Relaxed structures from a DFT study of tricarbonyl(1,3-cyclohexadiene)ruthenium adsorbed on bare Mo(110)

They can include metastable forms and reference structures, such as a clean host or a free molecule. Learned potentials proposed many of the starting structures, and made any amorphous part.

A slab (C9H8Mo64O3Ru), relaxed in r2SCAN+rVV10 with the first 32 atoms held:
85
Lattice="10.8912 0 0 -3.6304 10.2683 0 0 0 28" pbc="T T F"
Mo 0.908 1.284 5
Mo 3.63 1.284 5
Mo 6.353 1.284 5
Mo 9.076 1.284 5
Mo 0 3.851 5
Mo 2.723 3.851 5
Mo 5.446 3.851 5
Mo 8.168 3.851 5
Mo -0.908 6.418 5
Mo 1.815 6.418 5
Mo 4.538 6.418 5
Mo 7.261 6.418 5
Mo -1.815 8.985 5
Mo 0.908 8.985 5
Mo 3.63 8.985 5
Mo 6.353 8.985 5
Mo 0 0 7.223
Mo 2.723 0 7.223
Mo 5.446 0 7.223
Mo 8.168 0 7.223
Mo -0.908 2.567 7.223
Mo 1.815 2.567 7.223
Mo 4.538 2.567 7.223
Mo 7.261 2.567 7.223
Mo -1.815 5.134 7.223
Mo 0.908 5.134 7.223
Mo 3.63 5.134 7.223
Mo 6.353 5.134 7.223
Mo -2.723 7.701 7.223
Mo 0 7.701 7.223
Mo 2.723 7.701 7.223
Mo 5.446 7.701 7.223
Mo 9.1 1.309 9.42
Mo -0.013 3.821 9.42
Mo 2.713 3.837 9.438
Mo 1.797 6.376 9.412
Mo 3.663 9.015 9.416
Mo 6.357 9.004 9.434
Mo 0.925 1.271 9.46
Mo 3.643 1.271 9.47
Mo 6.361 1.288 9.466
Mo 5.416 3.864 9.466
Mo 8.154 3.859 9.451
Mo -0.91 6.407 9.465
Mo 4.533 6.419 9.506
Mo 7.232 6.447 9.464
Mo -1.799 8.976 9.471
Mo 0.888 8.996 9.461
Mo -0.902 2.562 11.543
Mo 2.638 7.758 11.489
Mo 8.217 0.037 11.585
Mo 1.828 2.589 11.575
Mo 4.53 2.586 11.575
Mo 7.265 2.574 11.566
Mo 0.901 5.076 11.587
Mo 9.058 5.125 11.56
Mo 8.156 7.694 11.581
Mo -0.83 10.211 11.617
Mo 7.24 10.251 11.571
Mo 5.443 0.053 11.716
Mo 6.42 5.075 11.656
Mo -0.052 7.676 11.713
Mo 3.586 5.133 11.773
Mo 5.444 7.726 11.805
C 2.038 6.326 13.024
C 3.778 8.812 12.997
C 5.342 6.091 13.262
O 0.738 6.293 13.348
O 3.367 10.036 13.353
O 6.15 5.276 13.796
Ru 3.671 7.034 13.917
H 1.96 8.908 15.247
H 4.085 4.659 15.504
H 1.59 4.885 15.511
C 2.421 7.966 15.53
C 3.587 5.61 15.671
H 0.556 6.934 15.697
C 4.425 6.721 15.949
C 3.805 8.001 15.858
H 4.384 8.915 15.912
H 5.499 6.621 16.053
C 2.164 5.55 16.159
C 1.527 6.946 16.191
H 2.154 5.093 17.157
H 1.352 7.268 17.225

A slab (C9H8Mo64O3Ru), relaxed in r2SCAN+rVV10 with the first 32 atoms held:
85
Lattice="10.8912 0 0 -3.6304 10.2683 0 0 0 28" pbc="T T F"
Mo 0.908 1.284 5
Mo 3.63 1.284 5
Mo 6.353 1.284 5
Mo 9.076 1.284 5
Mo 0 3.851 5
Mo 2.723 3.851 5
Mo 5.446 3.851 5
Mo 8.168 3.851 5
Mo -0.908 6.418 5
Mo 1.815 6.418 5
Mo 4.538 6.418 5
Mo 7.261 6.418 5
Mo -1.815 8.985 5
Mo 0.908 8.985 5
Mo 3.63 8.985 5
Mo 6.353 8.985 5
Mo 0 0 7.223
Mo 2.723 0 7.223
Mo 5.446 0 7.223
Mo 8.168 0 7.223
Mo -0.908 2.567 7.223
Mo 1.815 2.567 7.223
Mo 4.538 2.567 7.223
Mo 7.261 2.567 7.223
Mo -1.815 5.134 7.223
Mo 0.908 5.134 7.223
Mo 3.63 5.134 7.223
Mo 6.353 5.134 7.223
Mo -2.723 7.701 7.223
Mo 0 7.701 7.223
Mo 2.723 7.701 7.223
Mo 5.446 7.701 7.223
Mo 0.898 1.265 9.43
Mo 2.682 3.826 9.414
Mo -1.809 8.98 9.442
Mo 3.653 8.986 9.431
Mo 6.363 9.011 9.424
Mo 3.618 1.278 9.452
Mo 6.356 1.282 9.457
Mo 9.07 1.296 9.461
Mo 0.003 3.835 9.458
Mo 5.455 3.843 9.457
Mo 8.159 3.866 9.46
Mo -0.895 6.405 9.455
Mo 1.817 6.418 9.494
Mo 4.539 6.43 9.453
Mo 7.249 6.426 9.473
Mo 0.94 8.972 9.461
Mo 2.724 0.025 11.575
Mo 1.816 2.527 11.645
Mo 4.596 2.533 11.583
Mo 7.235 2.616 11.602
Mo 9.968 2.591 11.564
Mo 3.655 4.987 11.556
Mo -1.812 5.153 11.579
Mo -2.718 7.715 11.564
Mo -0.093 7.79 11.639
Mo 5.446 7.759 11.613
Mo 1.849 10.25 11.576
Mo 4.55 10.232 11.579
Mo 7.257 10.262 11.55
Mo 6.392 5.146 11.721
Mo 0.89 5.166 11.725
Mo 2.741 7.702 11.788
C 4.306 6.405 12.978
C 2.029 4.13 13.278
O 5.599 6.474 13.345
C 1.272 7.251 13.295
O 1.977 2.944 13.724
O 0.216 7.733 13.787
Ru 2.617 5.893 13.959
H 4.861 4.641 15.233
C 3.867 4.931 15.56
H 0.308 5.947 15.706
H 3.186 2.928 15.845
C 1.346 5.651 15.828
C 3.657 6.316 15.814
H 4.449 7.054 15.771
H 0.98 3.551 15.905
C 2.293 6.695 15.971
H 2.003 7.737 16.024
C 3.079 3.9 16.326
C 1.597 4.289 16.419
H 3.52 3.807 17.326
H 1.261 4.303 17.463

A slab (C9H8Mo64O3Ru), relaxed in r2SCAN+rVV10 with the first 32 atoms held:
85
Lattice="10.8912 0 0 -3.6304 10.2683 0 0 0 28" pbc="T T F"
Mo 0.908 1.284 5
Mo 3.63 1.284 5
Mo 6.353 1.284 5
Mo 9.076 1.284 5
Mo 0 3.851 5
Mo 2.723 3.851 5
Mo 5.446 3.851 5
Mo 8.168 3.851 5
Mo -0.908 6.418 5
Mo 1.815 6.418 5
Mo 4.538 6.418 5
Mo 7.261 6.418 5
Mo -1.815 8.985 5
Mo 0.908 8.985 5
Mo 3.63 8.985 5
Mo 6.353 8.985 5
Mo 0 0 7.223
Mo 2.723 0 7.223
Mo 5.446 0 7.223
Mo 8.168 0 7.223
Mo -0.908 2.567 7.223
Mo 1.815 2.567 7.223
Mo 4.538 2.567 7.223
Mo 7.261 2.567 7.223
Mo -1.815 5.134 7.223
Mo 0.908 5.134 7.223
Mo 3.63 5.134 7.223
Mo 6.353 5.134 7.223
Mo -2.723 7.701 7.223
Mo 0 7.701 7.223
Mo 2.723 7.701 7.223
Mo 5.446 7.701 7.223
Mo 0.892 1.271 9.433
Mo 9.06 1.253 9.421
Mo -0.018 3.808 9.411
Mo 4.546 6.434 9.437
Mo 1.85 6.45 9.409
Mo 3.654 9.01 9.42
Mo 3.595 1.3 9.464
Mo 6.337 1.296 9.454
Mo 8.166 3.841 9.468
Mo 2.718 3.855 9.507
Mo 5.42 3.876 9.465
Mo -0.923 6.429 9.461
Mo 7.277 6.408 9.472
Mo -1.801 8.972 9.472
Mo 0.917 8.991 9.466
Mo 6.372 8.972 9.46
Mo 0.822 5.195 11.498
Mo 4.545 10.265 11.543
Mo 0.011 0.027 11.572
Mo 2.721 0.015 11.578
Mo 5.446 0.017 11.562
Mo 9.972 2.506 11.589
Mo 7.249 2.564 11.565
Mo 6.33 5.132 11.578
Mo -2.638 7.639 11.618
Mo 2.776 7.733 11.586
Mo 5.428 7.681 11.572
Mo 4.603 2.52 11.665
Mo 9.021 5.114 11.718
Mo 0.005 7.761 11.716
Mo 1.782 2.564 11.78
Mo 3.618 5.172 11.774
C 0.179 3.81 12.973
C 1.943 6.251 12.982
C 3.353 3.276 13.295
O -1.094 3.717 13.373
O 1.576 7.483 13.362
O 4.337 2.669 13.804
Ru 1.868 4.442 13.905
H 0.574 2.398 15.453
H 3.821 5.884 15.471
C 1.29 3.187 15.665
H -0.298 4.719 15.739
C 3.081 5.116 15.677
H 1.432 6.586 15.731
C 0.763 4.506 15.793
C 1.728 5.545 15.787
H 2.977 1.906 15.894
H 4.522 3.59 16.065
C 2.54 2.772 16.396
C 3.56 3.917 16.457
H 2.262 2.438 17.404
H 3.731 4.231 17.495

A slab (C9H8Mo64O3Ru), relaxed in r2SCAN+rVV10 with the first 32 atoms held:
85
Lattice="10.8912 0 0 -3.6304 10.2683 0 0 0 28" pbc="T T F"
Mo 0.908 1.284 5
Mo 3.63 1.284 5
Mo 6.353 1.284 5
Mo 9.076 1.284 5
Mo 0 3.851 5
Mo 2.723 3.851 5
Mo 5.446 3.851 5
Mo 8.168 3.851 5
Mo -0.908 6.418 5
Mo 1.815 6.418 5
Mo 4.538 6.418 5
Mo 7.261 6.418 5
Mo -1.815 8.985 5
Mo 0.908 8.985 5
Mo 3.63 8.985 5
Mo 6.353 8.985 5
Mo 0 0 7.223
Mo 2.723 0 7.223
Mo 5.446 0 7.223
Mo 8.168 0 7.223
Mo -0.908 2.567 7.223
Mo 1.815 2.567 7.223
Mo 4.538 2.567 7.223
Mo 7.261 2.567 7.223
Mo -1.815 5.134 7.223
Mo 0.908 5.134 7.223
Mo 3.63 5.134 7.223
Mo 6.353 5.134 7.223
Mo -2.723 7.701 7.223
Mo 0 7.701 7.223
Mo 2.723 7.701 7.223
Mo 5.446 7.701 7.223
Mo 0.902 1.288 9.442
Mo 3.617 1.268 9.43
Mo 5.436 3.804 9.414
Mo -0.913 6.44 9.431
Mo -1.793 9.003 9.424
Mo 6.338 1.281 9.458
Mo 9.06 1.291 9.455
Mo 2.722 3.837 9.452
Mo -0.022 3.877 9.461
Mo 8.168 3.853 9.494
Mo 1.814 6.419 9.457
Mo 4.528 6.424 9.458
Mo 7.273 6.423 9.453
Mo 0.922 8.983 9.461
Mo 3.648 8.98 9.46
Mo 6.365 8.976 9.473
Mo -0.912 10.263 11.55
Mo 0.011 0.009 11.564
Mo 8.186 0.009 11.579
Mo -0.792 2.508 11.637
Mo 1.839 2.576 11.575
Mo 4.501 2.554 11.645
Mo 6.208 5.109 11.557
Mo 0.88 5.16 11.576
Mo 3.58 5.178 11.583
Mo -2.669 7.722 11.613
Mo -0.037 7.7 11.579
Mo 2.778 7.693 11.602
Mo 1.843 10.262 11.564
Mo 7.297 2.561 11.725
Mo 5.445 7.742 11.722
Mo -1.819 5.15 11.788
C 7.33 6.193 12.979
C 5.939 3.297 13.277
C 9.139 3.614 13.292
O 6.963 7.435 13.345
O 4.837 2.855 13.724
O -0.947 2.78 13.785
Ru 7.411 4.431 13.958
H 5.508 6.145 15.249
C 6.105 5.295 15.569
H 8.214 2.253 15.692
C 7.6 3.14 15.822
C 7.484 5.542 15.819
H 7.927 6.53 15.78
H 5.732 2.115 15.9
H 4.428 4.002 15.853
H -1.527 4.433 16.013
C 8.283 4.372 15.966
C 5.384 4.213 16.331
C 6.231 2.936 16.416
H 5.157 4.596 17.334
H 6.355 2.616 17.458

A slab (C9H8Mo64O3Ru), relaxed in r2SCAN+rVV10 with the first 32 atoms held:
85
Lattice="10.8912 0 0 -3.6304 10.2683 0 0 0 28" pbc="T T F"
Mo 0.908 1.284 5
Mo 3.63 1.284 5
Mo 6.353 1.284 5
Mo 9.076 1.284 5
Mo 0 3.851 5
Mo 2.723 3.851 5
Mo 5.446 3.851 5
Mo 8.168 3.851 5
Mo -0.908 6.418 5
Mo 1.815 6.418 5
Mo 4.538 6.418 5
Mo 7.261 6.418 5
Mo -1.815 8.985 5
Mo 0.908 8.985 5
Mo 3.63 8.985 5
Mo 6.353 8.985 5
Mo 0 0 7.223
Mo 2.723 0 7.223
Mo 5.446 0 7.223
Mo 8.168 0 7.223
Mo -0.908 2.567 7.223
Mo 1.815 2.567 7.223
Mo 4.538 2.567 7.223
Mo 7.261 2.567 7.223
Mo -1.815 5.134 7.223
Mo 0.908 5.134 7.223
Mo 3.63 5.134 7.223
Mo 6.353 5.134 7.223
Mo -2.723 7.701 7.223
Mo 0 7.701 7.223
Mo 2.723 7.701 7.223
Mo 5.446 7.701 7.223
Mo 0.92 1.263 9.445
Mo 6.369 1.311 9.428
Mo -0.007 3.826 9.445
Mo 8.152 3.835 9.44
Mo -0.929 6.364 9.405
Mo 4.532 6.448 9.425
Mo 0.914 9.007 9.431
Mo 3.639 9.015 9.43
Mo 3.629 1.288 9.495
Mo 9.09 1.281 9.456
Mo 2.713 3.863 9.459
Mo 5.42 3.878 9.486
Mo 1.824 6.428 9.467
Mo 7.266 6.4 9.479
Mo -1.809 8.984 9.465
Mo 6.364 8.988 9.456
Mo -0.083 7.636 11.547
Mo 8.161 0.012 11.575
Mo -0.901 2.553 11.557
Mo 4.596 2.599 11.571
Mo 7.263 2.561 11.565
Mo 0.899 5.09 11.603
Mo 6.333 5.161 11.584
Mo 5.404 7.699 11.582
Mo 8.124 7.726 11.586
Mo -3.598 10.236 11.592
Mo 1.867 10.26 11.617
Mo 2.736 0.013 11.696
Mo 1.812 2.539 11.683
Mo -1.803 5.098 11.7
Mo 2.791 7.765 11.662
Mo 3.559 5.154 11.786
C 1.107 8.663 12.953
C 3.016 3.778 13.107
C -0.325 5.916 13.22
O 0.625 9.863 13.34
Ru 1.397 6.796 13.712
O 2.584 2.878 13.836
O -1.433 5.616 13.764
H 4.107 7.438 14.709
C 3.097 7.412 15.109
H 2.812 9.524 15.148
H 3.172 5.234 15.372
C 2.584 6.14 15.461
H -0.579 7.293 15.684
C 0.506 7.331 15.656
C 1.194 6.086 15.755
C 2.63 8.668 15.802
H 0.606 9.458 15.815
H 0.69 5.139 15.908
C 1.146 8.588 16.19
H 3.255 8.823 16.691
H 1.032 8.595 17.281

A slab (C9H8Mo64O3Ru), relaxed in rev-vdW-DF2 with the first 32 atoms held:
85
Lattice="10.9054 0 0 -3.6351 10.2817 0 0 0 28.0364" pbc="T T F"
Mo 0.909 1.286 5.007
Mo 3.635 1.286 5.007
Mo 6.361 1.286 5.007
Mo 9.088 1.286 5.007
Mo 0 3.856 5.007
Mo 2.727 3.856 5.007
Mo 5.453 3.856 5.007
Mo 8.179 3.856 5.007
Mo -0.909 6.426 5.007
Mo 1.817 6.426 5.007
Mo 4.544 6.426 5.007
Mo 7.27 6.426 5.007
Mo -1.817 8.997 5.007
Mo 0.909 8.997 5.007
Mo 3.635 8.997 5.007
Mo 6.361 8.997 5.007
Mo 0 0 7.232
Mo 2.727 0 7.232
Mo 5.453 0 7.232
Mo 8.179 0 7.232
Mo -0.909 2.57 7.232
Mo 1.817 2.57 7.232
Mo 4.544 2.57 7.232
Mo 7.27 2.57 7.232
Mo -1.817 5.141 7.232
Mo 0.909 5.141 7.232
Mo 3.635 5.141 7.232
Mo 6.361 5.141 7.232
Mo -2.727 7.711 7.232
Mo 0 7.711 7.232
Mo 2.727 7.711 7.232
Mo 5.453 7.711 7.232
Mo 9.112 1.311 9.428
Mo -0.014 3.825 9.428
Mo 2.717 3.844 9.448
Mo 1.8 6.384 9.421
Mo 3.668 9.027 9.424
Mo 6.364 9.014 9.444
Mo 0.927 1.273 9.472
Mo 3.648 1.273 9.482
Mo 6.368 1.289 9.478
Mo 5.42 3.871 9.477
Mo 8.163 3.866 9.46
Mo -0.911 6.418 9.477
Mo 4.538 6.43 9.526
Mo 7.24 6.457 9.477
Mo -1.802 8.988 9.482
Mo 0.89 9.008 9.475
Mo 2.638 7.771 11.506
Mo 8.227 0.04 11.594
Mo -0.906 2.569 11.557
Mo 1.83 2.594 11.588
Mo 4.535 2.593 11.598
Mo 7.278 2.578 11.576
Mo 0.9 5.082 11.595
Mo 9.073 5.13 11.572
Mo 8.163 7.706 11.6
Mo -0.833 10.226 11.634
Mo 7.249 10.264 11.583
Mo 5.448 0.059 11.731
Mo 6.43 5.082 11.665
Mo -0.059 7.689 11.728
Mo 3.599 5.137 11.796
Mo 5.454 7.737 11.824
C 2.039 6.331 13.035
C 3.798 8.819 13.011
C 5.326 6.06 13.268
O 0.729 6.3 13.36
O 3.377 10.052 13.366
O 6.174 5.273 13.811
Ru 3.676 7.036 13.94
H 1.948 8.923 15.26
H 4.108 4.672 15.548
H 1.604 4.874 15.585
C 2.42 7.98 15.554
C 3.603 5.63 15.71
H 0.554 6.931 15.723
C 3.81 8.03 15.88
H 4.384 8.956 15.93
C 4.442 6.752 15.978
H 5.524 6.659 16.089
C 2.182 5.565 16.217
C 1.53 6.959 16.225
H 2.187 5.125 17.232
H 1.342 7.295 17.262

A slab (C9H8Mo64O3Ru), relaxed in vdW-DF2 with the first 32 atoms held:
85
Lattice="11.1831 0 0 -3.7277 10.5435 0 0 0 28.7504" pbc="T T F"
Mo 0.932 1.318 5.134
Mo 3.727 1.318 5.134
Mo 6.523 1.318 5.134
Mo 9.319 1.318 5.134
Mo 0 3.954 5.134
Mo 2.796 3.954 5.134
Mo 5.592 3.954 5.134
Mo 8.387 3.954 5.134
Mo -0.932 6.59 5.134
Mo 1.864 6.59 5.134
Mo 4.66 6.59 5.134
Mo 7.456 6.59 5.134
Mo -1.864 9.226 5.134
Mo 0.932 9.226 5.134
Mo 3.727 9.226 5.134
Mo 6.523 9.226 5.134
Mo 0 0 7.417
Mo 2.796 0 7.417
Mo 5.592 0 7.417
Mo 8.387 0 7.417
Mo -0.932 2.636 7.417
Mo 1.864 2.636 7.417
Mo 4.66 2.636 7.417
Mo 7.456 2.636 7.417
Mo -1.864 5.272 7.417
Mo 0.932 5.272 7.417
Mo 3.727 5.272 7.417
Mo 6.523 5.272 7.417
Mo -2.796 7.907 7.417
Mo 0 7.907 7.417
Mo 2.796 7.907 7.417
Mo 5.592 7.907 7.417
Mo 0.951 1.305 9.715
Mo 3.742 1.306 9.723
Mo 6.532 1.319 9.727
Mo 9.344 1.345 9.672
Mo -0.012 3.921 9.671
Mo 2.789 3.94 9.693
Mo 5.563 3.97 9.725
Mo 8.37 3.963 9.703
Mo 1.844 6.545 9.665
Mo -0.93 6.578 9.722
Mo 7.42 6.622 9.726
Mo -1.844 9.214 9.726
Mo 0.914 9.235 9.719
Mo 6.524 9.245 9.683
Mo 3.762 9.256 9.673
Mo 4.656 6.591 9.767
Mo 2.718 7.966 11.805
Mo 8.458 0.03 11.9
Mo -0.93 2.633 11.856
Mo 7.468 2.642 11.87
Mo 1.871 2.651 11.882
Mo 4.641 2.666 11.896
Mo 0.937 5.196 11.898
Mo 9.303 5.252 11.861
Mo 8.377 7.907 11.895
Mo -0.843 10.482 11.934
Mo 7.423 10.531 11.877
Mo 5.564 0.068 12.024
Mo 6.602 5.206 11.962
Mo -0.062 7.894 12.019
Mo 3.685 5.254 12.071
Mo 5.612 7.915 12.144
C 2.165 6.446 13.393
C 3.884 9.03 13.358
O 0.851 6.448 13.702
C 5.611 6.372 13.68
O 3.463 10.263 13.707
O 6.361 5.501 14.202
Ru 3.8 7.234 14.323
H 1.962 9.055 15.773
H 1.803 4.96 16.003
C 2.466 8.133 16.045
H 4.324 4.851 16.08
H 0.655 6.973 16.134
C 3.779 5.78 16.217
C 3.852 8.208 16.35
H 4.392 9.144 16.4
C 4.539 6.951 16.456
H 5.615 6.916 16.567
C 2.327 5.661 16.657
C 1.605 7.04 16.664
H 2.307 5.218 17.661
H 1.373 7.336 17.695
